Relaxed surfaces of Ni4FeN (Cmmm)

Miller indices refer to the conventional cell with roughly a = 3.7 Å, b = 18.1 Å, c = 3.7 Å. A slab's termination, or an adsorbate's site, needn't be the most stable one. Unless it was free, the lattice is the bulk crystal's, which may come from another functional.

A (010) slab (4 Fe, 4 N and 16 Ni atoms), relaxed in r2SCAN:
24
Lattice="3.6781 0 0 0 3.761 0 0 0 29.9747" pbc="T T F"
N 1.839 0 6.944
Ni 0 0 7.208
Ni 1.839 1.881 7.21
Ni 1.839 0 8.894
Fe 0 1.881 8.897
Ni 0 0 10.524
Ni 1.839 1.881 10.524
Ni 1.839 0 12.131
Fe 0 1.881 12.151
Ni 1.839 1.881 13.949
Ni 0 0 13.992
N 1.839 0 13.983
Ni 1.839 0 16.026
Ni 0 1.881 15.982
N 1.839 1.881 15.992
Fe 0 0 17.824
Ni 1.839 1.881 17.843
Ni 1.839 0 19.451
Ni 0 1.881 19.45
Fe 0 0 21.079
Ni 1.839 1.881 21.081
Ni 1.839 0 22.765
Ni 0 1.881 22.767
N 1.839 1.881 23.031
